Relaxed crystal structures

Mg3NiSb (P4/nmm), relaxed in r2SCAN+rVV10:
{"group": "P4/nmm", "origin": 2, "cell": {"a": 4.415, "c": 10.812}, "sites": [["Mg", "2a", 0.75, 0.25, 0], ["Mg", "4f", 0.75, 0.25, 0.3616], ["Ni", "2c", 0.25, 0.25, 0.4906], ["Sb", "2c", 0.25, 0.25, 0.8349]]}

Mg3NiSb (Pnma), relaxed in r2SCAN+rVV10:
{"group": "Pbnm", "cell": {"a": 5.481, "b": 8.414, "c": 8.683}, "sites": [["Sb", "4c", 0.7494, 0.0531, 0.25], ["Ni", "4b", 0, 0.5, 0], ["Mg", "4c", 0.2343, 0.4339, 0.25], ["Mg", "8d", 0.604, 0.3135, 0.0116]]}

Mg3NiSb (P-3m1), relaxed in r2SCAN+rVV10:
{"group": "P-3m1", "cell": {"a": 4.397, "c": 12.61}, "sites": [["Mg", "1a", 0, 0, 0], ["Sb", "2d", "1/3", "2/3", 0.1295], ["Mg", "2d", "2/3", "1/3", 0.2246], ["Mg", "2d", "1/3", "2/3", 0.3572], ["Ni", "2d", "2/3", "1/3", 0.4465], ["Mg", "1b", 0, 0, 0.5]]}

Mg3NiSb (R3m), relaxed in r2SCAN+rVV10:
{"group": "R3m", "cell": {"a": 4.585, "c": 245.667}, "sites": [["Mg", "3a", "1/3", "2/3", 0], ["Sb", "3a", "2/3", "1/3", 0.0051], ["Mg", "3a", 0, 0, 0.0114], ["Sb", "3a", "1/3", "2/3", 0.0182], ["Mg", "3a", "2/3", "1/3", 0.0222], ["Mg", "3a", "1/3", "2/3", 0.0301], ["Sb", "3a", "2/3", "1/3", 0.0341], ["Mg", "3a", 0, 0, 0.0407], ["Sb", "3a", "1/3", "2/3", 0.0475], ["Mg", "3a", "2/3", "1/3", 0.0514], ["Mg", "3a", "1/3", "2/3", 0.0593], ["Sb", "3a", "2/3", "1/3", 0.0634], ["Mg", "3a", 0, 0, 0.07], ["Sb", "3a", "1/3", "2/3", 0.0767], ["Mg", "3a", "2/3", "1/3", 0.0807], ["Mg", "3a", "1/3", "2/3", 0.0886], ["Sb", "3a", "2/3", "1/3", 0.0926], ["Mg", "3a", 0, 0, 0.0993], ["Sb", "3a", "1/3", "2/3", 0.106], ["Mg", "3a", "2/3", "1/3", 0.11], ["Mg", "3a", "1/3", "2/3", 0.1179], ["Sb", "3a", "2/3", "1/3", 0.1219], ["Mg", "3a", 0, 0, 0.1286], ["Sb", "3a", "1/3", "2/3", 0.1352], ["Mg", "3a", "2/3", "1/3", 0.1393], ["Mg", "3a", "1/3", "2/3", 0.1472], ["Sb", "3a", "2/3", "1/3", 0.1512], ["Mg", "3a", 0, 0, 0.1579], ["Sb", "3a", "1/3", "2/3", 0.1645], ["Mg", "3a", "2/3", "1/3", 0.1685], ["Mg", "3a", "1/3", "2/3", 0.1764], ["Sb", "3a", "2/3", "1/3", 0.1804], ["Mg", "3a", 0, 0, 0.1872], ["Sb", "3a", "1/3", "2/3", 0.1935], ["Mg", "3a", "2/3", "1/3", 0.1981], ["Mg", "3a", "1/3", "2/3", 0.2055], ["Ni", "3a", "2/3", "1/3", 0.2086], ["Mg", "3a", 0, 0, 0.2104], ["Ni", "9b", 0.4992, 0.5008, 0.2165], ["Mg", "3a", 0, 0, 0.2224], ["Ni", "3a", "1/3", "2/3", 0.2246], ["Mg", "3a", "2/3", "1/3", 0.2267], ["Ni", "9b", 0.1643, 0.8357, 0.2327], ["Mg", "3a", "2/3", "1/3", 0.2389], ["Ni", "3a", "1/3", "2/3", 0.2405], ["Mg", "3a", 0, 0, 0.2441], ["Mg", "3a", "1/3", "2/3", 0.2504], ["Ni", "3a", 0, 0, 0.2559], ["Mg", "3a", "2/3", "1/3", 0.2563], ["Mg", "3a", "1/3", "2/3", 0.2618], ["Mg", "3a", 0, 0, 0.2665], ["Ni", "3a", "1/3", "2/3", 0.2723], ["Mg", "3a", "2/3", "1/3", 0.2723], ["Mg", "3a", 0, 0, 0.2781], ["Mg", "3a", "1/3", "2/3", 0.2829], ["Ni", "3a", 0, 0, 0.2887], ["Mg", "3a", "2/3", "1/3", 0.2887], ["Mg", "3a", "1/3", "2/3", 0.2945], ["Mg", "3a", 0, 0, 0.2994], ["Ni", "3a", "1/3", "2/3", 0.305], ["Mg", "3a", "2/3", "1/3", 0.3053], ["Mg", "3a", 0, 0, 0.311], ["Mg", "3a", "1/3", "2/3", 0.3156], ["Ni", "3a", 0, 0, 0.3219], ["Mg", "3a", "2/3", "1/3", 0.3212], ["Mg", "3a", "1/3", "2/3", 0.327]]}

Mg3NiSb (P63/m), relaxed in r2SCAN+rVV10:
{"group": "P6_3/m", "cell": {"a": 7.441, "c": 4.359}, "sites": [["Ni", "2b", 0, 0, 0], ["Sb", "2c", "1/3", "2/3", 0.25], ["Mg", "6h", 0.3521, 0.2785, 0.25]]}

Mg3NiSb (P21/m), relaxed in r2SCAN+rVV10:
{"group": "P2_1/m", "cell": {"a": 7.448, "b": 4.102, "c": 7.24, "beta": 113.06}, "sites": [["Ni", "2e", 0.0771, 0.25, 0.0554], ["Mg", "2e", 0.4189, 0.25, 0.3119], ["Mg", "2e", 0.7276, 0.25, 0.0381], ["Mg", "2e", 0.9076, 0.25, 0.6765], ["Sb", "2e", 0.3036, 0.25, 0.6629]]}

Mg3NiSb (P2), relaxed in r2SCAN+rVV10:
{"group": "P2", "cell": {"a": 6.49, "b": 6.392, "c": 36.76, "beta": 86.49}, "sites": [["Sb", "1a", 0, 0, 0], ["Sb", "1c", 0.5, 0.4974, 0], ["Mg", "2e", 0.7334, 0.2478, 0.0457], ["Mg", "2e", 0.2343, 0.7493, 0.0465], ["Mg", "2e", 0.7348, 0.7482, 0.0454], ["Sb", "2e", -0.0357, 0.5099, 0.0925], ["Sb", "2e", 0.4731, -0.0153, 0.093], ["Mg", "2e", 0.2052, 0.2505, 0.135], ["Mg", "2e", 0.7049, 0.2483, 0.1347], ["Mg", "2e", 0.7041, 0.7475, 0.1441], ["Sb", "2e", -0.0709, 0.0402, 0.1851], ["Sb", "2e", 0.4473, 0.4575, 0.1855], ["Mg", "2e", 0.1783, 0.2469, 0.2424], ["Mg", "2e", 0.6741, 0.2465, 0.2402], ["Mg", "2e", 0.1862, 0.7579, 0.2116], ["Sb", "2e", -0.0764, 0.5959, 0.2684], ["Sb", "2e", 0.446, -0.1162, 0.2677], ["Ni", "2e", 0.0731, -0.0546, 0.2928], ["Ni", "2e", 0.5662, 0.5252, 0.2948], ["Mg", "2e", 0.2184, 0.6432, 0.3277], ["Mg", "2e", 0.8578, 0.28, 0.3222], ["Mg", "2e", 0.3557, 0.1908, 0.3223], ["Mg", "2e", 0.7191, 0.8276, 0.3289], ["Ni", "2e", 0.0345, -0.0133, 0.3609], ["Ni", "2e", 0.5321, 0.4815, 0.3617], ["Mg", "2e", 0.3533, 0.8128, 0.3956], ["Mg", "2e", 0.7048, 0.16, 0.3956], ["Mg", "2e", 0.204, 0.3071, 0.3959], ["Mg", "2e", 0.8545, 0.6525, 0.3958], ["Ni", "2e", 0.0204, -0.0193, 0.4303], ["Ni", "2e", 0.5204, 0.485, 0.4304], ["Mg", "2e", 0.185, 0.6545, 0.4654], ["Mg", "2e", 0.8358, 0.3102, 0.4651], ["Mg", "2e", 0.3362, 0.1561, 0.4652], ["Mg", "2e", 0.6845, 0.8107, 0.4654], ["Ni", "1b", 0, -0.0168, 0.5], ["Ni", "1d", 0.5, 0.4824, 0.5]]}

Mg3Sb2 (I-42d), no spin, relaxed in r2SCAN+rVV10:
{"group": "I-42d", "cell": {"a": 6.714, "c": 12.951}, "sites": [["Mg", "4a", 0, 0, 0], ["Mg", "8c", 0, 0, 0.2598], ["Sb", "8d", 0.2379, 0.25, 0.125]]}

Mg3NiSb (P2), relaxed in r2SCAN+rVV10:
{"group": "P2", "cell": {"a": 6.326, "b": 6.336, "c": 38.403, "beta": 90}, "sites": [["Sb", "1a", 0, 0, 0], ["Sb", "1c", 0.5, 0.5028, 0], ["Mg", "2e", 0.7499, 0.2513, 0.0436], ["Mg", "2e", 0.2497, 0.7512, 0.0454], ["Mg", "2e", 0.7499, 0.7514, 0.0444], ["Sb", "2e", -0.0026, 0.5019, 0.089], ["Sb", "2e", 0.502, 0.0007, 0.089], ["Mg", "2e", 0.2496, 0.2511, 0.1322], ["Mg", "2e", 0.7495, 0.2513, 0.1334], ["Mg", "2e", 0.7495, 0.7513, 0.1347], ["Sb", "2e", 0.0025, 0.0035, 0.1778], ["Sb", "2e", 0.4963, 0.4991, 0.1777], ["Mg", "2e", 0.2493, 0.2514, 0.2239], ["Mg", "2e", 0.7493, 0.2512, 0.2223], ["Mg", "2e", 0.2495, 0.7513, 0.2211], ["Sb", "2e", -0.005, 0.5096, 0.2668], ["Sb", "2e", 0.5032, -0.0067, 0.2669], ["Mg", "2e", 0.2489, 0.7506, 0.3171], ["Mg", "2e", 0.75, 0.2518, 0.3169], ["Mg", "2e", 0.2495, 0.2511, 0.3154], ["Mg", "2e", 0.7487, 0.752, 0.317], ["Ni", "2e", -0.0005, 0.0012, 0.3584], ["Ni", "2e", 0.5004, 0.5001, 0.3584], ["Ni", "2e", 0.0003, 0.4996, 0.3527], ["Ni", "2e", 0.4973, 1.0041, 0.3527], ["Mg", "2e", 0.2676, 0.768, 0.3939], ["Mg", "2e", 0.7327, 0.2332, 0.394], ["Mg", "2e", 0.2331, 0.2676, 0.3936], ["Mg", "2e", 0.7674, 0.7334, 0.3938], ["Ni", "2e", 0.0001, 0.0007, 0.434], ["Ni", "2e", 0.5, 0.5005, 0.434], ["Mg", "2e", 0.1755, 0.6762, 0.4663], ["Mg", "2e", 0.8245, 0.325, 0.4664], ["Mg", "2e", 0.3245, 0.1762, 0.4663], ["Mg", "2e", 0.6755, 0.8249, 0.4663], ["Ni", "1b", 0, 0.0005, 0.5], ["Ni", "1d", 0.5, 0.5006, 0.5]]}

Mg3NiSb (Pbam), relaxed in r2SCAN+rVV10:
{"group": "Pbam", "cell": {"a": 8.952, "b": 10.819, "c": 8.306}, "sites": [["Mg", "4g", 0.1723, 0.1938, 0], ["Mg", "4h", 0.1681, 0.062, 0.5], ["Mg", "8i", 0.086, 0.735, 0.2761], ["Mg", "8i", 0.1665, 0.4557, 0.1781], ["Ni", "4g", 0.0455, 0.6266, 0], ["Ni", "4g", 0.1104, 0.8523, 0], ["Sb", "4e", 0, 0, 0.2137], ["Sb", "4h", 0.1685, 0.3275, 0.5]]}
